Relaxed structures: P21/m TiS3(101) on Pna21 CdP2(100)

3 cells of TiS3(101) on 4 of CdP2(100), with [010] along [001]; the film is strained by +1.3% and +1.3% in the plane and −1.0% along its normal. The learned potential PET-MAD placed the film on the substrate, for up to three pairs of terminations. DFT then relaxed up to 6 Å on each side of the interface, with the rest of the substrate held and the rest of the film rigid, and the same atoms of each slab alone.

The interface (32 Cd, 64 P, 108 S and 36 Ti atoms), relaxed in r2SCAN+rVV10:
240
Lattice="10.3401 0 0 0 10.8047 0 0 0 56" pbc="T T F"
P 4.522 2.499 6.546
P 9.692 2.499 6.546
P 4.522 7.901 6.546
P 9.692 7.901 6.546
Cd 2.795 0.645 6.831
Cd 7.965 0.645 6.831
Cd 2.795 6.047 6.831
Cd 7.965 6.047 6.831
P 3.411 3.843 7.838
P 8.581 3.843 7.838
P 3.411 9.245 7.838
P 8.581 9.245 7.838
P 0.71 1.497 7.99
P 5.88 1.497 7.99
P 0.71 6.899 7.99
P 5.88 6.899 7.99
P 1.788 3.017 9.096
P 6.958 3.017 9.096
P 1.788 8.42 9.096
P 6.958 8.42 9.096
Cd 0.014 4.845 9.437
Cd 5.185 4.845 9.437
Cd 0.014 10.248 9.437
Cd 5.185 10.248 9.437
Cd 2.588 2.16 11.33
Cd 7.758 2.16 11.33
Cd 2.588 7.562 11.33
Cd 7.758 7.562 11.33
P 4.375 0.318 11.665
P 9.545 0.318 11.665
P 4.375 5.72 11.665
P 9.545 5.72 11.665
P 3.357 4.176 12.789
P 8.527 4.176 12.789
P 3.357 9.579 12.789
P 8.527 9.579 12.789
P 0.772 1.226 12.913
P 5.942 1.226 12.913
P 0.772 6.628 12.913
P 5.942 6.628 12.913
P 1.79 5.085 14.037
P 6.96 5.085 14.037
P 1.79 10.487 14.037
P 6.96 10.487 14.037
Cd 0.003 3.242 14.372
Cd 5.173 3.242 14.372
Cd 0.003 8.645 14.372
Cd 5.173 8.645 14.372
Cd 2.588 0.541 16.29
Cd 7.758 0.541 16.29
Cd 2.588 5.944 16.29
Cd 7.758 5.944 16.29
P 4.375 2.384 16.624
P 9.545 2.384 16.624
P 4.375 7.786 16.624
P 9.545 7.786 16.624
P 3.357 3.927 17.748
P 8.527 3.927 17.748
P 3.357 9.33 17.748
P 8.527 9.33 17.748
P 0.772 1.475 17.873
P 5.942 1.475 17.873
P 0.772 6.878 17.873
P 5.942 6.878 17.873
P 1.79 3.019 18.996
P 6.96 3.019 18.996
P 1.79 8.421 18.996
P 6.96 8.421 18.996
Cd 0.003 4.861 19.331
Cd 5.173 4.861 19.331
Cd 0.003 10.264 19.331
Cd 5.173 10.264 19.331
Cd 7.824 2.23 21.233
Cd 2.582 7.49 21.241
Cd 2.581 2.284 21.267
Cd 7.739 7.542 21.282
P 4.326 0.419 21.446
P 9.543 0.341 21.558
P 9.548 5.703 21.642
P 4.388 5.678 21.67
P 3.32 9.65 22.528
P 5.955 1.236 22.657
P 8.474 9.62 22.683
P 0.802 1.232 22.772
P 8.471 4.216 22.808
P 3.306 4.208 22.859
P 0.801 6.6 22.912
P 5.956 6.611 22.945
P 1.925 10.59 23.91
P 6.97 10.644 23.931
Cd 0.159 3.304 24.096
Cd 5.377 3.272 24.064
Cd 0.103 8.757 24.064
Cd 5.184 8.792 24.06
P 1.875 5.235 24.229
P 7.062 5.218 24.214
S 2.367 1.336 26.149
S 9.27 1.331 26.223
S 5.888 1.357 26.242
S 4.117 9.331 26.476
S 0.613 9.328 26.603
S 7.575 9.361 26.609
S 4.106 6.248 27.343
S 0.674 6.239 27.379
S 7.531 6.253 27.381
Ti 2.382 8.036 27.636
Ti 9.246 8.04 27.72
Ti 5.851 8.072 27.663
Ti 4.08 0.744 27.929
Ti 0.68 0.756 27.947
S 5.787 2.519 27.946
S 9.277 2.54 27.879
Ti 7.553 0.738 28.008
S 2.387 2.506 27.957
S 2.389 10.12 29.045
S 5.81 10.147 29.075
S 9.285 10.155 29.092
S 0.665 7.164 29.221
S 4.108 7.172 29.179
S 7.534 7.167 29.249
S 2.385 4.242 30.325
S 5.832 4.244 30.331
S 9.278 4.239 30.335
S 0.662 1.485 30.533
S 4.102 1.481 30.536
S 7.554 1.491 30.541
Ti 2.381 0.062 31.571
Ti 5.827 0.062 31.571
Ti 9.274 0.062 31.571
S 0.661 9.057 31.665
S 4.107 9.057 31.665
S 7.554 9.057 31.665
S 2.385 5.476 31.946
S 5.832 5.476 31.946
S 9.279 5.476 31.946
Ti 0.661 3.668 32.042
Ti 4.108 3.668 32.042
Ti 7.555 3.668 32.042
S 2.384 2.249 33.074
S 5.831 2.249 33.074
S 9.277 2.249 33.074
S 0.658 10.307 33.268
S 4.105 10.307 33.268
S 7.552 10.307 33.268
S 2.377 7.123 34.391
S 5.824 7.123 34.391
S 9.271 7.123 34.391
S 0.66 4.377 34.582
S 4.107 4.377 34.582
S 7.553 4.377 34.582
Ti 2.381 2.962 35.615
Ti 5.827 2.962 35.615
Ti 9.274 2.962 35.615
S 0.661 1.152 35.709
S 4.107 1.152 35.709
S 7.554 1.152 35.709
S 2.385 8.376 35.991
S 5.832 8.376 35.991
S 9.279 8.376 35.991
Ti 0.661 6.567 36.086
Ti 4.108 6.567 36.086
Ti 7.555 6.567 36.086
S 2.384 5.149 37.118
S 5.831 5.149 37.118
S 9.277 5.149 37.118
S 0.658 2.402 37.312
S 4.105 2.402 37.312
S 7.552 2.402 37.312
S 2.377 10.023 38.435
S 5.824 10.023 38.435
S 9.271 10.023 38.435
S 0.66 7.276 38.627
S 4.107 7.276 38.627
S 7.553 7.276 38.627
Ti 2.381 5.861 39.659
Ti 5.827 5.861 39.659
Ti 9.274 5.861 39.659
S 0.661 4.051 39.753
S 4.107 4.051 39.753
S 7.554 4.051 39.753
S 2.385 0.47 40.035
S 5.832 0.47 40.035
S 9.279 0.47 40.035
Ti 0.661 9.467 40.131
Ti 4.108 9.467 40.131
Ti 7.555 9.467 40.131
S 2.384 8.048 41.163
S 5.831 8.048 41.163
S 9.277 8.048 41.163
S 0.658 5.301 41.357
S 4.105 5.301 41.357
S 7.552 5.301 41.357
S 2.377 2.117 42.48
S 5.824 2.117 42.48
S 9.271 2.117 42.48
S 0.66 10.176 42.671
S 4.107 10.176 42.671
S 7.553 10.176 42.671
Ti 2.381 8.76 43.704
Ti 5.827 8.76 43.704
Ti 9.274 8.76 43.704
S 0.661 6.951 43.798
S 4.107 6.951 43.798
S 7.554 6.951 43.798
S 2.385 3.37 44.079
S 5.832 3.37 44.079
S 9.279 3.37 44.079
Ti 0.661 1.561 44.175
Ti 4.108 1.561 44.175
Ti 7.555 1.561 44.175
S 2.386 0.129 45.194
S 5.832 0.129 45.194
S 9.279 0.129 45.194
S 0.657 8.191 45.407
S 4.104 8.191 45.407
S 7.55 8.191 45.407
S 2.382 5.175 46.517
S 5.829 5.175 46.517
S 9.276 5.175 46.517
S 0.663 2.252 46.657
S 4.11 2.252 46.657
S 7.557 2.252 46.657
Ti 2.384 0.879 47.764
Ti 5.831 0.879 47.764
Ti 9.277 0.879 47.764
S 0.666 9.877 47.87
S 4.112 9.877 47.87
S 7.559 9.877 47.87
Ti 0.66 4.291 48.072
Ti 4.106 4.291 48.072
Ti 7.553 4.291 48.072
S 2.38 6.11 48.342
S 5.827 6.11 48.342
S 9.273 6.11 48.342
S 2.385 3.052 49.203
S 5.831 3.052 49.203
S 9.278 3.052 49.203
S 0.659 0.333 49.47
S 4.106 0.333 49.47
S 7.553 0.333 49.47

The strained slab of P21/m TiS3(101) alone (108 S and 36 Ti atoms), relaxed in r2SCAN+rVV10:
144
Lattice="10.3401 0 0 0 10.8047 0 0 0 38.4" pbc="T T F"
S 2.381 1.285 7.585
S 5.828 1.285 7.585
S 9.274 1.285 7.585
S 0.659 9.401 7.844
S 4.106 9.402 7.845
S 7.553 9.401 7.844
S 0.658 6.33 8.695
S 4.105 6.33 8.694
S 7.551 6.329 8.697
Ti 2.382 8.156 8.972
Ti 5.829 8.155 8.972
Ti 9.275 8.155 8.972
S 2.385 2.567 9.173
S 5.831 2.567 9.173
S 9.278 2.567 9.173
Ti 0.659 0.762 9.299
Ti 4.106 0.762 9.299
Ti 7.553 0.762 9.299
S 2.383 10.18 10.42
S 5.829 10.18 10.42
S 9.276 10.18 10.42
S 0.659 7.239 10.529
S 4.106 7.239 10.529
S 7.553 7.24 10.53
S 2.384 4.267 11.661
S 5.83 4.267 11.661
S 9.277 4.267 11.661
S 0.659 1.521 11.864
S 4.106 1.521 11.864
S 7.553 1.521 11.864
Ti 2.381 0.089 12.898
Ti 5.827 0.089 12.898
Ti 9.274 0.089 12.898
S 0.661 9.084 12.992
S 4.107 9.084 12.992
S 7.554 9.084 12.992
S 2.385 5.504 13.274
S 5.832 5.504 13.274
S 9.279 5.504 13.274
Ti 0.661 3.695 13.369
Ti 4.108 3.695 13.369
Ti 7.555 3.695 13.369
S 2.384 2.277 14.401
S 5.831 2.277 14.401
S 9.277 2.277 14.401
S 0.658 10.334 14.595
S 4.105 10.334 14.595
S 7.552 10.334 14.595
S 2.377 7.151 15.718
S 5.824 7.151 15.718
S 9.271 7.151 15.718
S 0.66 4.404 15.91
S 4.107 4.404 15.91
S 7.553 4.404 15.91
Ti 2.381 2.989 16.942
Ti 5.827 2.989 16.942
Ti 9.274 2.989 16.942
S 0.661 1.179 17.036
S 4.107 1.179 17.036
S 7.554 1.179 17.036
S 2.385 8.403 17.318
S 5.832 8.403 17.318
S 9.279 8.403 17.318
Ti 0.661 6.595 17.414
Ti 4.108 6.595 17.414
Ti 7.555 6.595 17.414
S 2.384 5.176 18.446
S 5.831 5.176 18.446
S 9.277 5.176 18.446
S 0.658 2.429 18.64
S 4.105 2.429 18.64
S 7.552 2.429 18.64
S 2.377 10.05 19.763
S 5.824 10.05 19.763
S 9.271 10.05 19.763
S 0.66 7.304 19.954
S 4.107 7.304 19.954
S 7.553 7.304 19.954
Ti 2.381 5.888 20.986
Ti 5.827 5.888 20.986
Ti 9.274 5.888 20.986
S 0.661 4.079 21.081
S 4.107 4.079 21.081
S 7.554 4.079 21.081
S 2.385 0.498 21.362
S 5.832 0.498 21.362
S 9.279 0.498 21.362
Ti 0.661 9.494 21.458
Ti 4.108 9.494 21.458
Ti 7.555 9.494 21.458
S 2.384 8.076 22.49
S 5.831 8.076 22.49
S 9.277 8.076 22.49
S 0.658 5.329 22.684
S 4.105 5.329 22.684
S 7.552 5.329 22.684
S 2.377 2.145 23.807
S 5.824 2.145 23.807
S 9.271 2.145 23.807
S 0.66 10.203 23.998
S 4.107 10.203 23.998
S 7.553 10.203 23.998
Ti 2.381 8.788 25.031
Ti 5.827 8.788 25.031
Ti 9.274 8.788 25.031
S 0.661 6.978 25.125
S 4.107 6.978 25.125
S 7.554 6.978 25.125
S 2.385 3.397 25.407
S 5.832 3.397 25.407
S 9.279 3.397 25.407
Ti 0.661 1.589 25.502
Ti 4.108 1.589 25.502
Ti 7.555 1.589 25.502
S 2.386 0.157 26.521
S 5.832 0.157 26.521
S 9.279 0.157 26.521
S 0.657 8.218 26.734
S 4.104 8.218 26.734
S 7.55 8.218 26.734
S 2.382 5.203 27.844
S 5.829 5.203 27.844
S 9.276 5.203 27.844
S 0.663 2.279 27.985
S 4.11 2.279 27.985
S 7.557 2.279 27.985
Ti 2.384 0.906 29.091
Ti 5.831 0.906 29.091
Ti 9.277 0.906 29.091
S 0.666 9.904 29.197
S 4.112 9.904 29.197
S 7.559 9.904 29.197
Ti 0.66 4.318 29.399
Ti 4.106 4.318 29.399
Ti 7.553 4.318 29.399
S 2.38 6.138 29.67
S 5.827 6.138 29.67
S 9.273 6.138 29.67
S 2.385 3.08 30.53
S 5.831 3.08 30.53
S 9.278 3.08 30.53
S 0.659 0.36 30.798
S 4.106 0.36 30.798
S 7.553 0.36 30.798

The interface (32 Cd, 64 P, 108 S and 36 Ti atoms), relaxed in r2SCAN+rVV10:
240
Lattice="10.3401 0 0 0 10.8047 0 0 0 60.48" pbc="T T F"
P 4.522 2.499 6.917
P 9.692 2.499 6.917
P 4.522 7.901 6.917
P 9.692 7.901 6.917
Cd 2.795 0.645 7.202
Cd 7.965 0.645 7.202
Cd 2.795 6.047 7.202
Cd 7.965 6.047 7.202
P 3.411 3.843 8.209
P 8.581 3.843 8.209
P 3.411 9.245 8.209
P 8.581 9.245 8.209
P 0.71 1.497 8.361
P 5.88 1.497 8.361
P 0.71 6.899 8.361
P 5.88 6.899 8.361
P 1.788 3.017 9.467
P 6.958 3.017 9.467
P 1.788 8.42 9.467
P 6.958 8.42 9.467
Cd 0.014 4.845 9.808
Cd 5.185 4.845 9.808
Cd 0.014 10.248 9.808
Cd 5.185 10.248 9.808
Cd 2.588 2.16 11.701
Cd 7.758 2.16 11.701
Cd 2.588 7.562 11.701
Cd 7.758 7.562 11.701
P 4.375 0.318 12.036
P 9.545 0.318 12.036
P 4.375 5.72 12.036
P 9.545 5.72 12.036
P 3.357 4.176 13.16
P 8.527 4.176 13.16
P 3.357 9.579 13.16
P 8.527 9.579 13.16
P 0.772 1.226 13.284
P 5.942 1.226 13.284
P 0.772 6.628 13.284
P 5.942 6.628 13.284
P 1.79 5.085 14.408
P 6.96 5.085 14.408
P 1.79 10.487 14.408
P 6.96 10.487 14.408
Cd 0.003 3.242 14.743
Cd 5.173 3.242 14.743
Cd 0.003 8.645 14.743
Cd 5.173 8.645 14.743
Cd 2.588 0.541 16.66
Cd 7.758 0.541 16.66
Cd 2.588 5.944 16.66
Cd 7.758 5.944 16.66
P 4.375 2.384 16.995
P 9.545 2.384 16.995
P 4.375 7.786 16.995
P 9.545 7.786 16.995
P 3.357 3.927 18.119
P 8.527 3.927 18.119
P 3.357 9.33 18.119
P 8.527 9.33 18.119
P 0.772 1.475 18.243
P 5.942 1.475 18.243
P 0.772 6.878 18.243
P 5.942 6.878 18.243
P 1.79 3.019 19.367
P 6.96 3.019 19.367
P 1.79 8.421 19.367
P 6.96 8.421 19.367
Cd 0.003 4.861 19.702
Cd 5.173 4.861 19.702
Cd 0.003 10.264 19.702
Cd 5.173 10.264 19.702
Cd 2.6 2.169 21.618
Cd 7.768 2.159 21.621
Cd 2.626 7.563 21.602
Cd 7.763 7.586 21.633
P 4.379 0.332 21.938
P 9.529 5.721 21.939
P 9.534 0.307 21.963
P 4.396 5.718 21.964
P 3.296 4.227 23.095
P 8.461 4.227 23.095
P 3.303 9.623 23.053
P 8.464 9.611 23.12
P 0.817 1.173 23.199
P 5.987 1.171 23.207
P 0.817 6.593 23.156
P 5.985 6.603 23.225
Cd 0.214 3.363 24.249
Cd 5.374 3.352 24.265
Cd 0.201 8.772 24.314
Cd 5.307 8.768 24.38
P 7.075 5.233 24.517
P 1.899 5.256 24.488
P 1.945 10.641 24.482
P 7.064 10.633 24.523
S 4.123 7.61 26.634
S 7.575 7.595 26.643
S 0.66 7.553 26.705
S 4.129 9.115 28.044
S 0.656 9.107 28.058
S 7.57 9.118 28.063
Ti 2.397 7.344 28.512
Ti 9.259 7.348 28.509
Ti 5.864 7.36 28.47
S 4.125 5.904 29.315
S 7.557 5.888 29.337
S 0.672 5.904 29.35
S 0.67 0.076 30.556
S 4.117 0.078 30.555
S 7.565 0.089 30.555
S 2.395 8.155 30.841
S 5.846 8.153 30.833
S 9.284 8.153 30.849
S 2.399 4.878 31.831
S 5.839 4.876 31.832
S 9.289 4.875 31.839
Ti 0.671 6.671 31.826
Ti 4.121 6.676 31.814
Ti 7.563 6.67 31.823
S 0.673 1.345 32.15
S 4.122 1.345 32.15
S 7.567 1.343 32.162
Ti 2.396 10.34 32.275
Ti 5.844 10.338 32.272
Ti 9.287 10.338 32.275
S 0.673 8.905 33.318
S 4.12 8.904 33.314
S 7.564 8.903 33.319
S 2.4 6.048 33.501
S 5.838 6.048 33.501
S 9.287 6.047 33.508
S 0.667 3.003 34.612
S 4.114 3.003 34.612
S 7.56 3.003 34.612
S 2.396 0.256 34.803
S 5.843 0.256 34.803
S 9.29 0.256 34.803
Ti 0.67 9.646 35.836
Ti 4.117 9.646 35.836
Ti 7.564 9.646 35.836
S 2.397 7.836 35.93
S 5.844 7.836 35.93
S 9.29 7.836 35.93
S 0.675 4.255 36.211
S 4.122 4.255 36.211
S 7.568 4.255 36.211
Ti 2.398 2.447 36.307
Ti 5.844 2.447 36.307
Ti 9.291 2.447 36.307
S 0.673 1.029 37.339
S 4.12 1.029 37.339
S 7.567 1.029 37.339
S 2.394 9.086 37.533
S 5.841 9.086 37.533
S 9.288 9.086 37.533
S 0.667 5.902 38.656
S 4.114 5.902 38.656
S 7.56 5.902 38.656
S 2.396 3.156 38.848
S 5.843 3.156 38.848
S 9.29 3.156 38.848
Ti 0.67 1.74 39.88
Ti 4.117 1.74 39.88
Ti 7.564 1.74 39.88
S 2.397 10.735 39.974
S 5.844 10.735 39.974
S 9.29 10.735 39.974
S 0.675 7.155 40.256
S 4.122 7.155 40.256
S 7.568 7.155 40.256
Ti 2.398 5.346 40.351
Ti 5.844 5.346 40.351
Ti 9.291 5.346 40.351
S 0.673 3.928 41.384
S 4.12 3.928 41.384
S 7.567 3.928 41.384
S 2.394 1.181 41.577
S 5.841 1.181 41.577
S 9.288 1.181 41.577
S 0.667 8.802 42.7
S 4.114 8.802 42.7
S 7.56 8.802 42.7
S 2.396 6.055 42.892
S 5.843 6.055 42.892
S 9.29 6.055 42.892
Ti 0.67 4.64 43.924
Ti 4.117 4.64 43.924
Ti 7.564 4.64 43.924
S 2.397 2.83 44.019
S 5.844 2.83 44.019
S 9.29 2.83 44.019
S 0.675 10.054 44.3
S 4.122 10.054 44.3
S 7.568 10.054 44.3
Ti 2.398 8.246 44.396
Ti 5.844 8.246 44.396
Ti 9.291 8.246 44.396
S 0.673 6.827 45.428
S 4.12 6.827 45.428
S 7.567 6.827 45.428
S 2.394 4.08 45.622
S 5.841 4.08 45.622
S 9.288 4.08 45.622
S 0.667 0.896 46.745
S 4.114 0.896 46.745
S 7.56 0.896 46.745
S 2.397 8.923 46.924
S 5.844 8.923 46.924
S 9.29 8.923 46.924
Ti 0.669 7.496 47.959
Ti 4.116 7.496 47.959
Ti 7.563 7.496 47.959
S 2.401 5.691 48.06
S 5.848 5.691 48.06
S 9.294 5.691 48.06
Ti 2.397 0.323 48.429
Ti 5.843 0.323 48.429
Ti 9.29 0.323 48.429
S 0.675 2.119 48.378
S 4.122 2.119 48.378
S 7.569 2.119 48.378
S 0.674 9.662 49.401
S 4.121 9.662 49.401
S 7.567 9.662 49.401
S 2.389 6.926 49.672
S 5.836 6.926 49.672
S 9.283 6.926 49.672
S 2.397 1.062 50.903
S 5.843 1.062 50.903
S 9.29 1.062 50.903
Ti 0.672 10.427 51.757
Ti 4.119 10.427 51.757
Ti 7.565 10.427 51.757
S 2.395 8.672 52.182
S 5.842 8.672 52.182
S 9.289 8.672 52.182
S 2.395 10.174 53.578
S 5.842 10.174 53.578
S 9.289 10.174 53.578

The strained slab of P21/m TiS3(101) alone (108 S and 36 Ti atoms), relaxed in r2SCAN+rVV10:
144
Lattice="10.3401 0 0 0 10.8047 0 0 0 40.32" pbc="T T F"
S 0.672 7.597 6.692
S 4.118 7.601 6.691
S 7.565 7.602 6.691
S 0.672 9.126 8.055
S 4.119 9.126 8.057
S 7.566 9.127 8.059
Ti 2.395 7.364 8.517
Ti 5.842 7.365 8.516
Ti 9.288 7.364 8.516
S 0.672 5.92 9.374
S 4.119 5.92 9.373
S 7.565 5.92 9.373
S 0.67 0.076 10.592
S 4.117 0.077 10.592
S 7.564 0.078 10.593
S 2.395 8.161 10.872
S 5.842 8.161 10.872
S 9.289 8.161 10.872
S 2.397 4.877 11.864
S 5.843 4.877 11.864
S 9.29 4.877 11.864
Ti 0.672 6.675 11.855
Ti 4.118 6.675 11.854
Ti 7.565 6.675 11.854
S 0.676 1.343 12.187
S 4.123 1.343 12.188
S 7.569 1.343 12.188
Ti 2.396 10.334 12.307
Ti 5.843 10.334 12.307
Ti 9.29 10.334 12.307
S 0.673 8.9 13.352
S 4.12 8.9 13.352
S 7.567 8.899 13.352
S 2.394 6.046 13.536
S 5.841 6.046 13.535
S 9.287 6.046 13.536
S 0.668 2.993 14.642
S 4.114 2.993 14.642
S 7.561 2.993 14.642
S 2.397 0.246 14.834
S 5.844 0.246 14.834
S 9.291 0.246 14.834
Ti 0.671 9.636 15.866
Ti 4.118 9.636 15.866
Ti 7.565 9.636 15.866
S 2.398 7.826 15.96
S 5.845 7.826 15.96
S 9.291 7.826 15.96
S 0.676 4.245 16.242
S 4.123 4.245 16.242
S 7.569 4.245 16.242
Ti 2.399 2.436 16.338
Ti 5.845 2.436 16.338
Ti 9.292 2.436 16.338
S 0.674 1.018 17.37
S 4.121 1.018 17.37
S 7.568 1.018 17.37
S 2.395 9.076 17.564
S 5.842 9.076 17.564
S 9.289 9.076 17.564
S 0.668 5.892 18.687
S 4.114 5.892 18.687
S 7.561 5.892 18.687
S 2.397 3.145 18.878
S 5.844 3.145 18.878
S 9.291 3.145 18.878
Ti 0.671 1.73 19.911
Ti 4.118 1.73 19.911
Ti 7.565 1.73 19.911
S 2.398 10.725 20.005
S 5.845 10.725 20.005
S 9.291 10.725 20.005
S 0.676 7.144 20.286
S 4.123 7.144 20.286
S 7.569 7.144 20.286
Ti 2.399 5.336 20.382
Ti 5.845 5.336 20.382
Ti 9.292 5.336 20.382
S 0.674 3.918 21.414
S 4.121 3.918 21.414
S 7.568 3.918 21.414
S 2.395 1.17 21.608
S 5.842 1.17 21.608
S 9.289 1.17 21.608
S 0.668 8.791 22.731
S 4.114 8.791 22.731
S 7.561 8.791 22.731
S 2.397 6.045 22.923
S 5.844 6.045 22.923
S 9.291 6.045 22.923
S 2.398 2.82 24.049
S 5.845 2.82 24.049
S 9.291 2.82 24.049
Ti 0.671 4.63 23.955
Ti 4.118 4.63 23.955
Ti 7.565 4.63 23.955
S 0.676 10.044 24.331
S 4.123 10.044 24.331
S 7.569 10.044 24.331
Ti 2.399 8.235 24.426
Ti 5.845 8.235 24.426
Ti 9.292 8.235 24.426
S 0.674 6.817 25.458
S 4.121 6.817 25.458
S 7.568 6.817 25.458
S 2.395 4.07 25.652
S 5.842 4.07 25.652
S 9.289 4.07 25.652
S 0.668 0.886 26.775
S 4.114 0.886 26.775
S 7.561 0.886 26.775
S 2.398 8.912 26.954
S 5.845 8.912 26.954
S 9.291 8.912 26.954
Ti 0.671 7.486 27.99
Ti 4.117 7.486 27.99
Ti 7.564 7.486 27.99
S 2.402 5.681 28.09
S 5.849 5.681 28.09
S 9.296 5.681 28.09
S 0.676 2.109 28.408
S 4.123 2.109 28.408
S 7.57 2.109 28.408
Ti 2.398 0.313 28.459
Ti 5.844 0.313 28.459
Ti 9.291 0.313 28.459
S 0.675 9.652 29.432
S 4.122 9.652 29.432
S 7.568 9.652 29.432
S 2.39 6.916 29.703
S 5.837 6.916 29.703
S 9.284 6.916 29.703
S 2.398 1.052 30.933
S 5.844 1.052 30.933
S 9.291 1.052 30.933
Ti 0.673 10.417 31.788
Ti 4.12 10.417 31.788
Ti 7.566 10.417 31.788
S 2.396 8.662 32.213
S 5.843 8.662 32.213
S 9.29 8.662 32.213
S 2.396 10.164 33.608
S 5.843 10.164 33.608
S 9.29 10.164 33.608
